Relaxed structures from a DFT study of interstitial H near the interface of h-BN on monolayer MoS2

They can include metastable forms and reference structures, such as a clean host or a free molecule. Learned potentials proposed many of the starting structures, and made any amorphous part.

A periodic cell (B126HMo26N126S52, charge -1), relaxed in r2SCAN+rVV10:
331
Lattice="11.4384 0 0 0 19.8119 0 0 0 16.3476" pbc="T T T"
S 4.623 -0.001 1.539
S 1.544 0.758 1.542
S 9.905 1.52 1.535
S 6.824 2.285 1.528
S 3.745 3.047 1.526
S 0.666 3.81 1.524
S 9.023 4.575 1.52
S 5.945 5.338 1.517
S 2.867 6.102 1.517
S 11.225 6.866 1.517
S 8.144 7.627 1.515
S 5.065 8.39 1.516
S 1.986 9.156 1.519
S 10.346 9.918 1.521
S 7.265 10.678 1.522
S 4.183 11.443 1.526
S 1.105 12.209 1.532
S 9.468 12.969 1.534
S 6.385 13.729 1.535
S 3.301 14.493 1.543
S 8.589 16.012 1.546
S 5.503 16.772 1.544
S 7.708 19.051 1.541
S 0.227 15.254 1.553
S 2.421 17.531 1.554
S 10.786 18.29 1.555
Mo 11.224 0.259 3.102
Mo 8.144 1.022 3.09
Mo 5.065 1.784 3.086
Mo 1.986 2.545 3.087
Mo 10.343 3.308 3.082
Mo 7.263 4.071 3.076
Mo 4.186 4.832 3.075
Mo 1.106 5.595 3.074
Mo 9.463 6.357 3.072
Mo 6.384 7.118 3.071
Mo 3.306 7.881 3.072
Mo 0.226 8.643 3.073
Mo 8.584 9.403 3.074
Mo 5.504 10.165 3.076
Mo 2.425 10.929 3.081
Mo 10.785 11.691 3.084
Mo 7.705 12.452 3.086
Mo 4.625 13.215 3.091
Mo 1.545 13.979 3.1
Mo 9.906 14.74 3.102
Mo 6.826 15.502 3.099
Mo 3.745 16.265 3.105
Mo 0.666 17.025 3.112
Mo 9.026 17.787 3.106
Mo 5.946 18.549 3.097
Mo 2.865 19.309 3.103
S 9.9 1.536 4.647
S 6.823 2.299 4.639
S 3.748 3.059 4.638
S 0.665 3.821 4.636
S 9.02 4.584 4.632
S 5.944 5.344 4.629
S 2.868 6.105 4.629
S 11.223 6.867 4.628
S 8.143 7.626 4.628
S 5.065 8.386 4.628
S 1.986 9.148 4.63
S 10.344 9.907 4.632
S 7.264 10.666 4.633
S 4.184 11.43 4.637
S 1.104 12.191 4.644
S 9.465 12.952 4.646
S 6.386 13.717 4.647
S 4.629 0.012 4.651
S 1.547 0.772 4.653
S 3.306 14.482 4.654
S 0.226 15.243 4.663
S 8.586 16.008 4.658
S 5.508 16.774 4.656
S 2.428 17.535 4.664
S 10.784 18.297 4.665
S 7.704 19.063 4.653
B 4.962 0.069 7.946
N 8.775 0.071 7.948
N 6.324 0.542 7.938
B 5.778 4.314 7.95
N 7.141 4.786 7.95
B 7.413 6.201 7.943
B 4.96 6.673 7.936
N 6.323 7.145 7.919
N 3.871 7.617 7.941
B 6.596 8.561 7.938
B 4.144 9.033 7.949
N 7.957 9.032 7.945
B 10.68 9.976 7.949
N 0.604 10.447 7.939
B 0.877 11.864 7.947
N 11.225 12.805 7.942
B 0.06 14.223 7.941
N 1.422 14.692 7.936
N 10.408 15.164 7.936
B 1.693 16.11 7.944
N 3.058 16.579 7.949
B 10.684 16.581 7.936
N 0.605 17.052 7.899
N 9.591 17.524 7.928
B 3.327 17.994 7.946
B 0.877 18.464 7.939
N 4.691 18.466 7.947
N 2.24 18.939 7.931
B 9.866 18.938 7.942
B 7.414 19.409 7.948
N 11.226 19.412 7.941
B 2.51 0.54 7.967
B 0.06 1.011 7.993
N 3.872 1.014 7.955
N 1.422 1.486 8.002
B 9.049 1.484 7.981
B 6.597 1.956 7.952
N 10.409 1.957 8.014
B 4.144 2.428 7.973
N 7.958 2.429 7.971
B 1.693 2.898 8.03
N 5.506 2.901 7.952
N 3.054 3.372 8.007
B 10.681 3.37 8.039
B 8.231 3.842 7.984
N 9.592 4.314 8.022
B 3.326 4.785 7.993
B 0.876 5.256 8.037
N 4.688 5.258 7.95
N 2.237 5.73 8.01
B 9.864 5.728 8.006
N 11.225 6.201 8.021
N 8.775 6.672 7.963
B 2.509 7.144 7.974
B 0.059 7.615 7.983
N 1.42 8.087 7.967
B 9.047 8.088 7.954
N 10.408 8.559 7.957
B 1.693 9.504 7.951
N 5.507 9.505 7.953
N 3.056 9.976 7.954
B 8.229 10.449 7.973
B 5.779 10.921 7.997
N 9.591 10.919 7.96
B 3.329 11.393 7.98
N 7.141 11.392 8.009
N 4.69 11.863 8.016
N 2.24 12.334 7.964
B 9.864 12.336 7.97
B 7.413 12.808 8.029
B 4.962 13.28 8.037
N 8.774 13.278 8.001
B 2.511 13.752 7.976
N 3.874 14.221 8.013
B 9.048 14.695 7.986
B 6.597 15.166 8.031
B 4.145 15.637 8
N 7.957 15.636 8
N 5.507 16.108 8.011
B 8.232 17.052 7.967
B 5.779 17.523 7.975
N 7.141 17.995 7.957
N 0.604 3.843 8.057
N 6.324 13.75 8.053
N 1.711 16.091 11.134
N 10.658 16.571 11.128
N 0.882 18.492 11.127
N 4.962 0.07 11.239
B 8.784 0.06 11.237
B 6.324 0.536 11.247
N 2.516 0.552 11.178
N 0.062 1.025 11.178
B 3.873 1.013 11.22
B 1.424 1.487 11.193
N 9.05 1.485 11.24
B 10.413 1.956 11.22
N 4.149 2.433 11.238
B 7.962 2.424 11.248
N 1.698 2.908 11.227
B 5.511 2.899 11.248
B 3.059 3.373 11.237
N 10.684 3.377 11.238
B 0.608 3.845 11.237
N 8.233 3.844 11.248
N 5.784 4.317 11.248
B 9.595 4.316 11.246
N 3.333 4.791 11.245
B 7.145 4.786 11.248
N 0.881 5.263 11.245
B 4.694 5.259 11.247
B 2.243 5.732 11.245
N 9.868 5.733 11.248
N 7.418 6.203 11.247
B 11.23 6.204 11.247
N 4.967 6.675 11.246
B 8.779 6.675 11.248
N 2.515 7.148 11.246
B 6.329 7.146 11.247
N 0.064 7.62 11.248
B 3.877 7.618 11.246
B 1.425 8.092 11.247
N 9.052 8.09 11.248
N 6.601 8.56 11.247
B 10.413 8.564 11.249
N 4.149 9.031 11.247
B 7.963 9.034 11.247
N 1.697 9.505 11.246
B 5.511 9.504 11.246
B 3.059 9.976 11.245
N 10.685 9.976 11.25
N 8.234 10.446 11.246
B 0.608 10.453 11.246
N 5.783 10.915 11.245
B 9.596 10.924 11.246
N 3.332 11.386 11.238
B 7.144 11.391 11.244
N 0.88 11.862 11.238
B 4.693 11.861 11.237
B 2.242 12.336 11.22
N 9.867 12.334 11.238
N 7.414 12.801 11.236
B 11.23 12.819 11.234
N 4.965 13.271 11.228
B 8.776 13.28 11.219
N 2.517 13.74 11.181
B 6.325 13.748 11.229
N 0.061 14.223 11.216
B 3.874 14.219 11.196
B 1.431 14.707 11.169
N 9.04 14.687 11.179
N 6.594 15.16 11.221
B 10.406 15.182 11.166
N 4.151 15.629 11.182
B 7.956 15.635 11.193
B 5.504 16.104 11.213
B 3.041 16.568 11.17
N 8.22 17.049 11.179
N 5.775 17.521 11.232
B 9.598 17.507 11.166
N 3.324 17.994 11.218
B 7.137 17.99 11.22
B 4.677 18.461 11.235
B 2.221 18.939 11.166
N 9.866 18.937 11.215
N 7.413 19.409 11.243
B 11.242 19.404 11.165
N 6.598 1.957 11.251
B 0.603 17.053 11.559
H 0.6 17.058 12.777
N 0.612 3.835 14.432
N 6.331 13.748 14.431
N 6.332 0.535 14.55
N 3.878 1.006 14.544
N 1.429 1.476 14.523
B 9.058 1.476 14.525
B 6.604 1.949 14.534
N 10.419 1.947 14.491
B 4.151 2.419 14.514
N 7.967 2.421 14.517
B 1.701 2.89 14.466
N 5.513 2.893 14.531
N 3.062 3.365 14.479
B 10.69 3.361 14.451
B 8.239 3.835 14.503
B 5.786 4.308 14.534
N 9.601 4.307 14.465
B 3.334 4.779 14.492
N 7.149 4.78 14.536
B 0.883 5.25 14.45
N 4.695 5.253 14.534
N 2.245 5.724 14.476
B 9.872 5.722 14.482
B 7.421 6.195 14.544
N 11.233 6.195 14.467
B 4.968 6.668 14.55
N 8.783 6.667 14.526
B 2.517 7.139 14.512
B 0.066 7.611 14.506
N 3.879 7.613 14.544
N 1.428 8.084 14.52
B 9.054 8.084 14.534
B 6.603 8.558 14.546
N 10.416 8.555 14.531
B 4.152 9.03 14.534
N 7.965 9.029 14.54
B 1.701 9.501 14.534
N 5.514 9.502 14.528
N 3.063 9.974 14.527
B 10.688 9.973 14.538
N 0.612 10.444 14.548
B 8.237 10.447 14.51
B 5.787 10.92 14.482
N 9.599 10.917 14.525
B 3.335 11.392 14.505
N 7.149 11.39 14.47
N 4.697 11.862 14.466
N 2.246 12.334 14.537
B 9.872 12.335 14.531
B 7.422 12.808 14.453
B 4.969 13.279 14.454
N 8.784 13.279 14.495
N 3.879 14.22 14.509
B 6.604 15.164 14.464
B 4.148 15.635 14.547
N 7.967 15.634 14.52
N 5.512 16.104 14.49
B 5.787 17.518 14.528
N 7.151 17.989 14.545
B 4.969 0.062 14.555
N 8.786 0.063 14.578
B 2.516 0.53 14.58
B 0.069 1 14.558
N 6.331 7.141 14.567
B 0.884 11.863 14.556
N 11.233 12.805 14.58
B 2.517 13.753 14.571
B 9.059 14.695 14.558
B 8.244 17.047 14.58
B 3.334 17.988 14.65
N 4.697 18.46 14.573
B 7.423 19.403 14.557
B 0.068 14.222 14.657
N 1.43 14.692 14.695
N 10.417 15.164 14.693
N 3.061 16.574 14.68
N 9.603 17.517 14.703
N 2.245 18.931 14.698
B 9.876 18.931 14.658
N 11.237 19.402 14.692
B 1.698 16.109 14.798
B 10.697 16.578 14.805
B 0.884 18.454 14.803
N 0.614 17.046 15.01

A periodic cell (B126HMo26N126S52, charge -1), relaxed in r2SCAN+rVV10:
331
Lattice="11.4384 0 0 0 19.8119 0 0 0 16.3476" pbc="T T T"
S 4.336 0.233 1.518
S 1.257 0.995 1.518
S 9.614 1.76 1.518
S 6.536 2.522 1.518
S 3.458 3.283 1.518
S 0.375 4.047 1.518
S 8.734 4.809 1.518
S 5.658 5.572 1.518
S 2.578 6.335 1.518
S 10.935 7.095 1.517
S 7.856 7.856 1.517
S 4.777 8.62 1.517
S 1.698 9.383 1.517
S 10.058 10.142 1.516
S 6.976 10.906 1.516
S 3.896 11.671 1.517
S 0.821 12.432 1.514
S 9.18 13.194 1.515
S 6.095 13.957 1.515
S 3.017 14.72 1.509
S 11.383 15.48 1.509
S 8.3 16.242 1.516
S 5.217 17.003 1.514
S 2.138 17.76 1.509
S 10.499 18.524 1.514
S 7.417 19.287 1.518
Mo 10.936 0.489 3.073
Mo 7.856 1.253 3.073
Mo 4.777 2.013 3.074
Mo 1.696 2.776 3.074
Mo 10.054 3.539 3.074
Mo 6.976 4.301 3.074
Mo 3.898 5.063 3.074
Mo 0.816 5.826 3.074
Mo 9.175 6.587 3.073
Mo 6.096 7.349 3.073
Mo 3.017 8.112 3.073
Mo 11.376 8.873 3.072
Mo 8.296 9.635 3.072
Mo 5.216 10.399 3.073
Mo 2.138 11.161 3.072
Mo 10.499 11.923 3.071
Mo 7.418 12.685 3.071
Mo 4.335 13.45 3.073
Mo 1.261 14.212 3.067
Mo 9.622 14.972 3.073
Mo 6.538 15.734 3.072
Mo 3.455 16.494 3.068
Mo 0.382 17.254 3.068
Mo 8.739 18.017 3.072
Mo 5.657 18.778 3.073
Mo 2.577 19.536 3.075
S 4.337 0.233 4.629
S 1.256 0.995 4.629
S 9.614 1.76 4.629
S 6.537 2.522 4.63
S 3.458 3.284 4.63
S 0.375 4.048 4.629
S 8.734 4.81 4.629
S 5.658 5.572 4.629
S 2.578 6.335 4.629
S 10.935 7.096 4.628
S 7.856 7.857 4.629
S 4.777 8.621 4.628
S 1.697 9.383 4.627
S 10.058 10.143 4.627
S 6.976 10.906 4.627
S 3.896 11.671 4.627
S 0.82 12.433 4.624
S 9.18 13.194 4.626
S 6.096 13.957 4.627
S 3.016 14.72 4.625
S 11.383 15.479 4.625
S 8.3 16.242 4.627
S 5.215 17.001 4.626
S 2.138 17.758 4.627
S 10.499 18.522 4.626
S 7.418 19.286 4.628
N 1.514 14.617 7.849
B 1.787 16.034 7.846
N 3.151 16.505 7.842
N 0.697 16.978 7.846
N 7.233 4.712 7.947
B 7.506 6.127 7.94
N 8.868 6.599 7.939
N 6.416 7.071 7.943
B 1.787 9.43 7.945
N 3.149 9.901 7.945
N 0.697 10.373 7.945
B 3.422 11.317 7.946
B 0.97 11.789 7.933
N 2.332 12.259 7.913
B 2.605 13.675 7.889
B 0.152 14.147 7.909
N 3.967 14.146 7.914
N 10.501 15.09 7.931
B 4.239 15.562 7.897
N 5.601 16.033 7.941
B 10.774 16.505 7.896
B 5.873 17.448 7.929
N 9.685 17.449 7.919
B 3.422 17.921 7.886
N 7.234 17.92 7.939
B 0.971 18.392 7.894
N 4.784 18.393 7.914
N 2.333 18.866 7.911
B 9.958 18.864 7.927
B 7.506 19.335 7.939
N 11.32 19.337 7.934
N 8.869 19.808 7.94
B 2.604 0.467 7.983
N 6.417 0.468 7.952
B 0.154 0.938 7.99
N 3.966 0.939 7.998
N 1.516 1.41 8.028
B 9.142 1.41 7.964
B 6.689 1.882 7.967
N 10.503 1.882 7.999
B 4.237 2.354 8.023
N 8.051 2.354 7.96
N 5.599 2.826 7.995
B 10.776 3.296 8.013
B 8.324 3.768 7.96
B 5.871 4.24 7.98
N 9.686 4.24 7.978
B 3.42 4.711 8.032
B 0.97 5.182 8.026
N 4.782 5.184 7.995
N 2.331 5.655 8.026
B 9.958 5.655 7.967
N 11.319 6.126 7.988
B 5.054 6.599 7.966
B 2.603 7.07 7.983
B 0.153 7.542 7.966
N 3.965 7.542 7.966
N 1.514 8.013 7.961
B 9.14 8.015 7.955
B 6.689 8.487 7.964
N 10.502 8.486 7.958
B 4.239 8.958 7.96
N 8.051 8.959 7.975
N 5.601 9.43 7.977
B 10.774 9.903 7.969
B 8.324 10.375 8.014
B 5.873 10.846 8.007
N 9.685 10.846 8.008
N 7.235 11.317 8.043
N 4.784 11.788 7.987
B 9.957 12.262 8.005
B 7.507 12.733 8.048
N 11.318 12.732 7.95
B 5.056 13.204 7.982
N 8.868 13.204 8.041
N 6.417 13.675 8.03
B 9.14 14.619 7.997
B 6.69 15.09 7.996
N 8.051 15.562 7.998
B 8.323 16.976 7.952
B 5.055 19.808 7.954
B 1.787 2.824 8.055
N 3.148 3.297 8.059
N 0.698 3.768 8.051
N 1.787 16.035 10.873
B 1.516 14.629 11.048
N 2.602 13.681 11.135
N 0.155 14.152 11.139
N 4.234 15.565 11.139
B 3.141 16.504 11.05
N 10.778 16.507 11.14
B 0.703 16.973 11.05
N 3.419 17.918 11.138
N 0.971 18.389 11.138
N 2.604 0.465 11.231
N 0.154 0.937 11.249
B 1.515 1.408 11.25
N 3.42 11.322 11.245
N 0.97 11.793 11.226
B 4.782 11.794 11.25
B 2.331 12.269 11.211
N 9.959 12.264 11.249
B 11.321 12.74 11.214
N 5.053 13.207 11.231
B 3.963 14.152 11.171
N 9.142 14.622 11.236
B 10.504 15.093 11.175
B 5.595 16.035 11.218
N 5.871 17.449 11.235
B 9.689 17.447 11.218
B 4.779 18.389 11.217
B 2.331 18.86 11.171
N 9.959 18.863 11.233
B 11.322 19.331 11.215
B 6.416 0.465 11.267
B 3.965 0.936 11.251
N 9.141 1.41 11.264
N 6.689 1.882 11.266
B 10.503 1.88 11.262
N 4.238 2.354 11.259
B 8.051 2.353 11.266
N 1.788 2.826 11.258
B 5.6 2.825 11.263
B 3.149 3.297 11.259
N 10.775 3.297 11.261
B 0.699 3.769 11.26
N 8.324 3.77 11.26
N 5.873 4.242 11.258
B 9.686 4.241 11.26
N 3.422 4.714 11.256
B 7.234 4.713 11.259
N 0.971 5.186 11.256
B 4.783 5.186 11.257
B 2.332 5.658 11.257
N 9.958 5.657 11.256
N 7.507 6.13 11.255
B 11.32 6.13 11.257
N 5.056 6.602 11.255
B 8.869 6.602 11.257
N 2.605 7.074 11.256
B 6.418 7.074 11.257
N 0.154 7.545 11.256
B 3.966 7.547 11.258
B 1.515 8.019 11.258
N 9.141 8.017 11.257
N 6.69 8.489 11.258
B 10.503 8.49 11.259
N 4.238 8.962 11.259
B 8.052 8.962 11.26
N 1.787 9.433 11.256
B 5.6 9.435 11.261
B 3.149 9.908 11.258
N 10.775 9.905 11.257
B 0.698 10.379 11.252
N 8.324 10.377 11.262
N 5.872 10.848 11.26
B 9.686 10.851 11.261
B 7.234 11.321 11.264
N 7.506 12.735 11.261
B 8.869 13.208 11.254
B 6.415 13.679 11.253
N 6.687 15.093 11.251
B 8.051 15.563 11.254
N 8.325 16.978 11.252
B 7.234 17.919 11.26
N 7.507 19.335 11.266
N 5.054 19.805 11.252
B 8.869 19.805 11.261
H 1.797 16.049 13.128
B 1.79 16.041 14.348
B 1.785 2.824 14.449
N 3.146 3.3 14.442
B 7.506 12.743 14.449
B 2.6 0.459 14.53
B 0.151 0.942 14.538
N 3.964 0.943 14.512
N 1.513 1.414 14.48
B 9.139 1.417 14.549
B 6.687 1.888 14.541
N 10.5 1.891 14.512
B 4.234 2.353 14.483
N 8.048 2.362 14.546
N 5.596 2.831 14.511
B 10.773 3.301 14.492
N 0.696 3.772 14.452
B 8.32 3.774 14.545
B 5.867 4.243 14.526
N 9.683 4.246 14.525
B 3.417 4.713 14.471
B 0.967 5.184 14.477
N 4.778 5.187 14.509
N 2.328 5.657 14.476
B 9.954 5.659 14.536
N 11.316 6.129 14.515
B 5.051 6.602 14.537
B 2.6 7.072 14.519
B 0.149 7.544 14.537
N 3.962 7.544 14.536
N 1.511 8.014 14.541
B 9.136 8.019 14.548
B 6.685 8.492 14.539
N 10.498 8.487 14.545
B 4.236 8.962 14.543
N 8.047 8.962 14.527
N 5.598 9.435 14.524
B 10.771 9.905 14.539
B 8.32 10.38 14.487
N 9.681 10.846 14.497
B 5.869 10.855 14.493
N 7.232 11.323 14.454
N 4.781 11.793 14.515
B 9.957 12.266 14.514
B 5.048 13.218 14.524
N 8.869 13.21 14.459
N 6.417 13.682 14.469
B 9.153 14.629 14.509
B 6.694 15.099 14.525
N 8.056 15.569 14.51
B 5.055 -0.001 14.575
N 8.866 0.007 14.581
N 6.417 0.477 14.562
N 7.229 4.717 14.558
B 7.502 6.132 14.565
N 8.864 6.603 14.566
N 6.413 7.075 14.562
B 1.784 9.431 14.563
N 3.147 9.901 14.562
N 0.694 10.37 14.569
B 3.419 11.321 14.576
B 0.967 11.79 14.61
N 2.331 12.252 14.643
N 11.312 12.726 14.603
N 3.965 14.153 14.607
N 10.506 15.097 14.586
N 5.612 16.039 14.619
B 8.326 16.985 14.577
B 5.875 17.455 14.621
N 9.679 17.46 14.641
N 7.237 17.93 14.584
N 2.332 18.867 14.618
B 9.957 18.872 14.623
B 7.506 19.343 14.581
N 11.314 19.351 14.63
B 2.589 13.683 14.681
B 0.168 14.149 14.659
B 4.236 15.581 14.679
B 10.786 16.522 14.677
B 3.427 17.91 14.694
B 0.961 18.386 14.685
N 4.792 18.404 14.651
N 1.509 14.596 14.756
N 3.176 16.518 14.775
N 0.679 17 14.768

A periodic cell (B126HMo26N126S52, charge +1), relaxed in r2SCAN+rVV10:
331
Lattice="11.4384 0 0 0 19.8119 0 0 0 16.3476" pbc="T T T"
S 1.983 0.112 1.516
S 10.342 0.869 1.522
S 7.267 1.631 1.524
S 4.187 2.396 1.525
S 1.107 3.155 1.527
S 9.466 3.914 1.529
S 6.385 4.678 1.53
S 3.306 5.439 1.531
S 0.229 6.199 1.532
S 8.586 6.961 1.533
S 5.505 7.723 1.532
S 2.428 8.483 1.532
S 10.788 9.245 1.532
S 7.707 10.006 1.531
S 4.626 10.764 1.529
S 1.546 11.524 1.527
S 9.905 12.289 1.528
S 6.828 13.048 1.526
S 3.746 13.805 1.519
S 0.66 14.571 1.518
S 9.023 15.338 1.521
S 5.953 16.101 1.516
S 2.866 16.865 1.496
S 11.217 17.633 1.515
S 8.146 18.394 1.519
S 5.073 19.16 1.516
Mo 8.585 0.357 3.077
Mo 5.507 1.121 3.076
Mo 2.427 1.882 3.077
Mo 10.785 2.642 3.082
Mo 7.706 3.405 3.084
Mo 4.626 4.168 3.085
Mo 1.548 4.929 3.086
Mo 9.907 5.69 3.088
Mo 6.826 6.454 3.088
Mo 3.747 7.216 3.088
Mo 0.669 7.977 3.088
Mo 9.027 8.739 3.088
Mo 5.946 9.5 3.088
Mo 2.867 10.261 3.086
Mo 11.227 11.024 3.085
Mo 8.146 11.785 3.084
Mo 5.066 12.544 3.08
Mo 1.985 13.307 3.076
Mo 10.343 14.071 3.077
Mo 7.265 14.831 3.076
Mo 4.186 15.593 3.063
Mo 1.103 16.358 3.061
Mo 9.463 17.12 3.073
Mo 6.387 17.882 3.071
Mo 3.306 18.646 3.061
Mo 0.225 19.408 3.072
S 1.988 0.099 4.625
S 10.345 0.861 4.633
S 7.265 1.623 4.635
S 4.186 2.387 4.635
S 1.108 3.146 4.638
S 9.466 3.908 4.641
S 6.385 4.673 4.642
S 3.307 5.436 4.643
S 0.23 6.197 4.644
S 8.587 6.961 4.645
S 5.505 7.724 4.645
S 2.429 8.486 4.644
S 10.789 9.249 4.644
S 7.707 10.011 4.643
S 4.626 10.771 4.641
S 1.548 11.535 4.638
S 9.906 12.297 4.638
S 6.825 13.056 4.636
S 3.746 13.82 4.628
S 0.665 14.585 4.626
S 9.024 15.343 4.631
S 5.943 16.103 4.625
S 2.865 16.867 4.613
S 11.225 17.627 4.623
S 8.144 18.389 4.63
S 5.064 19.151 4.624
N 8.644 0.271 7.918
N 6.192 0.743 7.946
B 11.367 1.215 7.944
B 8.916 1.688 7.944
N 2.925 3.573 7.949
B 4.015 9.232 7.943
B 1.563 9.704 7.95
N 2.925 10.177 7.929
B 3.197 11.592 7.945
N 8.644 13.479 7.946
B 8.916 14.893 7.947
B 8.098 17.252 7.943
N 9.461 17.723 7.933
B 9.733 19.139 7.926
B 7.282 19.611 7.935
N 11.096 19.61 7.94
B 4.831 0.271 7.967
B 2.38 0.743 7.965
N 3.741 1.214 7.96
N 1.291 1.686 7.951
B 6.466 2.159 7.955
N 10.278 2.159 7.953
B 4.014 2.63 7.951
N 7.828 2.631 7.969
B 1.562 3.103 7.956
N 5.377 3.102 7.961
B 10.55 3.575 7.992
N 0.473 4.046 7.985
B 8.1 4.046 8.014
B 5.65 4.517 7.987
N 9.461 4.517 8.036
B 3.197 4.989 7.96
N 7.011 4.988 8.03
B 0.745 5.461 7.999
N 4.56 5.46 7.975
N 2.107 5.932 7.972
B 7.283 6.403 8.046
N 11.095 6.404 8.04
B 4.833 6.875 7.981
B 2.38 7.347 7.963
N 6.194 7.346 8.019
N 3.742 7.818 7.952
B 11.367 7.818 8.017
N 1.29 8.29 7.973
B 8.916 8.289 8.047
B 6.466 8.76 8.001
N 10.277 8.761 8.029
N 7.827 9.232 8.021
N 5.377 9.704 7.958
B 10.55 10.175 7.985
N 0.473 10.648 7.957
B 8.099 10.646 7.983
B 5.649 11.119 7.954
N 9.461 11.119 7.973
N 7.01 11.591 7.96
B 0.746 12.063 7.955
N 4.559 12.065 7.954
N 2.108 12.536 7.963
B 9.733 12.534 7.952
B 7.282 13.006 7.955
N 11.096 13.007 7.957
B 4.831 13.479 7.981
B 2.381 13.95 7.995
N 6.192 13.951 7.976
N 3.742 14.423 8.017
B 11.368 14.421 7.971
N 1.292 14.894 8.008
B 6.465 15.366 7.98
N 10.279 15.365 7.958
B 4.014 15.837 8.026
N 7.826 15.837 7.956
B 1.563 16.308 8.014
N 5.375 16.309 8.015
N 2.925 16.78 8.045
B 10.55 16.78 7.957
N 0.474 17.252 7.992
B 5.647 17.724 7.99
B 3.197 18.196 8.014
N 7.008 18.196 7.953
B 0.746 18.667 7.974
N 4.558 18.667 8.004
N 2.107 19.138 7.996
B 9.733 5.932 8.056
N 8.644 6.875 8.075
B 2.925 16.783 11.115
N 4.83 0.273 11.237
B 8.643 0.276 11.25
N 2.379 0.744 11.236
B 6.193 0.747 11.245
B 3.741 1.219 11.239
N 11.366 1.217 11.249
B 1.288 1.691 11.245
B 4.558 12.062 11.249
B 2.106 12.533 11.242
B 11.093 13.007 11.249
N 4.83 13.481 11.241
N 2.379 13.952 11.224
B 6.193 13.951 11.242
B 3.741 14.418 11.206
N 11.367 14.425 11.24
B 1.288 14.89 11.206
N 6.465 15.368 11.24
B 10.277 15.367 11.24
N 4.013 15.84 11.185
B 7.828 15.84 11.245
N 1.564 16.312 11.186
B 5.381 16.312 11.205
N 10.55 16.784 11.237
B 0.468 17.258 11.204
N 8.099 17.255 11.25
N 5.648 17.727 11.222
B 9.46 17.728 11.243
N 3.196 18.197 11.185
B 7.012 18.201 11.238
N 0.745 18.67 11.22
B 4.563 18.674 11.204
B 2.104 19.147 11.204
N 9.732 19.142 11.249
N 7.281 19.613 11.25
B 11.092 19.617 11.237
N 8.915 1.688 11.255
N 6.464 2.159 11.255
B 10.276 2.162 11.253
N 4.012 2.631 11.254
B 7.825 2.633 11.255
N 1.561 3.103 11.256
B 5.374 3.104 11.254
B 2.923 3.576 11.255
N 10.549 3.575 11.257
B 0.471 4.048 11.256
N 8.097 4.046 11.258
N 5.646 4.518 11.258
B 9.459 4.519 11.256
N 3.195 4.989 11.259
B 7.008 4.99 11.257
N 0.744 5.461 11.259
B 4.557 5.462 11.258
B 2.105 5.933 11.258
N 9.731 5.933 11.258
N 7.28 6.405 11.259
B 11.093 6.405 11.257
N 4.829 6.876 11.259
B 8.642 6.877 11.257
N 2.378 7.348 11.259
B 6.191 7.348 11.258
B 3.739 7.819 11.258
N 11.365 7.82 11.259
B 1.288 8.29 11.258
N 8.914 8.292 11.259
N 6.463 8.764 11.26
B 10.276 8.762 11.258
N 4.012 9.235 11.26
B 7.825 9.234 11.259
N 1.561 9.707 11.259
B 5.374 9.705 11.259
B 2.923 10.176 11.256
N 10.549 10.179 11.26
B 0.471 10.648 11.256
N 8.098 10.651 11.261
N 5.646 11.122 11.26
B 9.459 11.121 11.259
N 3.196 11.594 11.254
B 7.009 11.592 11.258
N 0.745 12.066 11.254
N 9.732 12.538 11.26
N 7.281 13.01 11.258
B 8.643 13.48 11.255
N 8.916 14.897 11.255
H 2.91 16.793 13.162
N 2.916 16.788 14.201
N 8.641 6.881 14.441
B 4.055 15.801 14.445
N 10.274 2.164 14.55
N 7.824 2.638 14.537
B 10.546 3.583 14.517
N 0.469 4.054 14.527
B 8.097 4.055 14.495
B 5.647 4.527 14.527
N 9.458 4.524 14.475
N 7.008 4.995 14.484
B 0.741 5.47 14.516
N 4.556 5.468 14.542
N 2.103 5.94 14.545
B 9.73 5.94 14.458
B 7.28 6.41 14.469
N 11.091 6.411 14.476
B 4.829 6.882 14.535
N 6.19 7.352 14.498
B 11.363 7.825 14.499
N 1.286 8.298 14.543
B 8.913 8.294 14.469
B 6.463 8.764 14.516
N 10.274 8.768 14.487
N 7.823 9.237 14.495
B 10.545 10.18 14.53
B 8.095 10.648 14.535
N 9.455 11.124 14.544
B 4.835 13.471 14.546
B 2.373 13.947 14.512
N 3.739 14.426 14.498
N 1.281 14.899 14.505
B 6.469 15.361 14.543
B 1.495 16.293 14.458
N 5.37 16.312 14.495
N 0.462 17.256 14.517
B 5.646 17.733 14.511
B 3.201 18.266 14.458
B 0.732 18.679 14.525
N 4.551 18.678 14.506
N 2.101 19.149 14.514
B 4.83 0.294 14.553
N 8.637 0.276 14.581
B 2.374 0.767 14.556
N 6.188 0.751 14.567
N 3.736 1.224 14.562
B 11.361 1.226 14.561
N 1.285 1.695 14.565
B 8.911 1.696 14.558
B 6.463 2.171 14.556
B 4.011 2.646 14.568
B 1.558 3.116 14.559
N 5.373 3.11 14.554
N 2.92 3.582 14.569
B 3.194 5 14.556
B 2.376 7.354 14.553
N 3.738 7.825 14.564
B 4.011 9.238 14.573
B 1.558 9.71 14.564
N 5.373 9.709 14.559
N 2.921 10.185 14.586
N 0.469 10.656 14.558
B 5.646 11.119 14.566
B 3.194 11.594 14.571
N 7.006 11.595 14.561
B 0.739 12.066 14.561
N 4.556 12.068 14.57
N 2.104 12.546 14.55
B 9.725 12.534 14.569
B 7.279 13.005 14.568
N 11.088 13.011 14.566
N 8.638 13.482 14.577
N 6.188 13.954 14.551
B 11.348 14.418 14.554
B 8.907 14.893 14.575
N 10.27 15.369 14.564
N 7.82 15.841 14.564
B 10.528 16.782 14.56
B 8.089 17.256 14.566
N 9.45 17.728 14.576
N 6.997 18.201 14.55
B 9.723 19.146 14.575
B 7.276 19.621 14.569
N 11.09 19.614 14.56
